Relaxed crystal structures

MnTl2SnPo4 (I-42m), relaxed in r2SCAN+rVV10:
{"group": "I-42m", "cell": {"a": 8.683, "c": 7.166}, "sites": [["Mn", "2a", 0, 0, 0], ["Tl", "4c", 0, 0.5, 0], ["Sn", "2b", 0, 0, 0.5], ["Po", "8i", 0.1826, 0.1826, 0.2472]]}

MnN (Fm-3m), relaxed in r2SCAN+rVV10:
{"group": "Fm-3m", "cell": {"a": 4.176}, "sites": [["Mn", "4a", 0, 0, 0], ["N", "4b", 0.5, 0.5, 0.5]]}

Mn2SnO6 (P42/mnm), relaxed in r2SCAN+rVV10:
{"group": "P4_2/mnm", "cell": {"a": 4.503, "c": 8.934}, "sites": [["Sn", "2a", 0, 0, 0], ["Mn", "4e", 0, 0, 0.3329], ["O", "4f", 0.3193, 0.3193, 0], ["O", "8j", 0.2984, 0.2984, 0.3236]]}

Mn4SnTe5 (C2221), relaxed in r2SCAN+rVV10:
{"group": "C222_1", "cell": {"a": 20.895, "b": 7.258, "c": 6.843}, "sites": [["Mn", "4a", -0.0037, 0, 0], ["Mn", "4a", 0.2021, 0, 0], ["Sn", "4a", 0.3955, 0, 0], ["Mn", "4a", 0.6014, 0, 0], ["Mn", "4a", 0.8047, 0, 0], ["Te", "4b", 0, 0.3216, 0.25], ["Te", "8c", 0.2054, 0.3265, 0.2317], ["Te", "8c", 0.4002, 0.345, 0.2639]]}

Mn3SnSe5 (C2221), relaxed in r2SCAN+rVV10:
{"group": "C222_1", "cell": {"a": 19.058, "b": 6.659, "c": 6.226}, "sites": [["Mn", "4a", 0.0016, 0, 0], ["Mn", "4a", 0.1974, 0, 0], ["Sn", "4a", 0.4008, 0, 0], ["Mn", "4a", 0.7995, 0, 0], ["Se", "4b", 0, 0.316, 0.25], ["Se", "8c", 0.203, 0.3288, 0.2617], ["Se", "8c", 0.4004, 0.3401, 0.2466]]}

MnSnO2(OH)2 (Fdd2), relaxed in r2SCAN+rVV10:
{"group": "Fdd2", "cell": {"a": 10.34, "b": 8.966, "c": 6.45}, "sites": [["Mn", "8a", 0, 0, 0], ["Sn", "8a", 0, 0, 0.4903], ["O", "16b", 0.1815, 0.1161, -0.0177], ["O", "16b", 0.1719, 0.1216, 0.5056], ["H", "16b", 0.2373, 0.0244, -0.0122]]}

MnSnO3(OH) (Cc), relaxed in r2SCAN+rVV10:
{"group": "Cc", "cell": {"a": 6.272, "b": 9.057, "c": 5.88, "beta": 124.9}, "sites": [["Mn", "4a", 0, 0.8619, 0], ["Sn", "4a", 0.525, 0.8772, 0.0423], ["O", "4a", 0.1826, 0.987, 0.3538], ["O", "4a", 0.8293, 0.7359, 0.6738], ["O", "4a", 0.6955, 0.0219, 0.3641], ["O", "4a", 0.3291, 0.7601, 0.6809], ["H", "4a", 0.2384, 0.8989, 0.4828]]}

MnSnO3(OH) (Pc), relaxed in r2SCAN+rVV10:
{"group": "Pc", "cell": {"a": 5.485, "b": 4.973, "c": 5.465, "beta": 112.25}, "sites": [["Mn", "2a", 0, 0.7386, 0], ["Sn", "2a", 0.4834, 0.7444, 0.5001], ["O", "2a", 0.8742, 0.1121, 0.1237], ["O", "2a", 0.107, 0.4, 0.8484], ["O", "2a", 0.3492, 0.0899, 0.6291], ["O", "2a", 0.639, 0.4085, 0.3727], ["H", "2a", 0.9589, 0.2264, 0.0275]]}

MnSnO3(OH) (Cc), relaxed in r2SCAN+rVV10:
{"group": "Cc", "cell": {"a": 6.303, "b": 9.606, "c": 5.684, "beta": 127.19}, "sites": [["Mn", "4a", 0, 0.8573, 0], ["Sn", "4a", 0.5228, 0.881, 0.0293], ["O", "4a", 0.1426, 0.0362, 0.227], ["O", "4a", 0.8531, 0.7091, 0.7147], ["O", "4a", 0.6573, 0.0513, 0.2958], ["O", "4a", 0.3965, 0.7027, 0.7799], ["H", "4a", 0.0482, 0.1026, 0.0522]]}
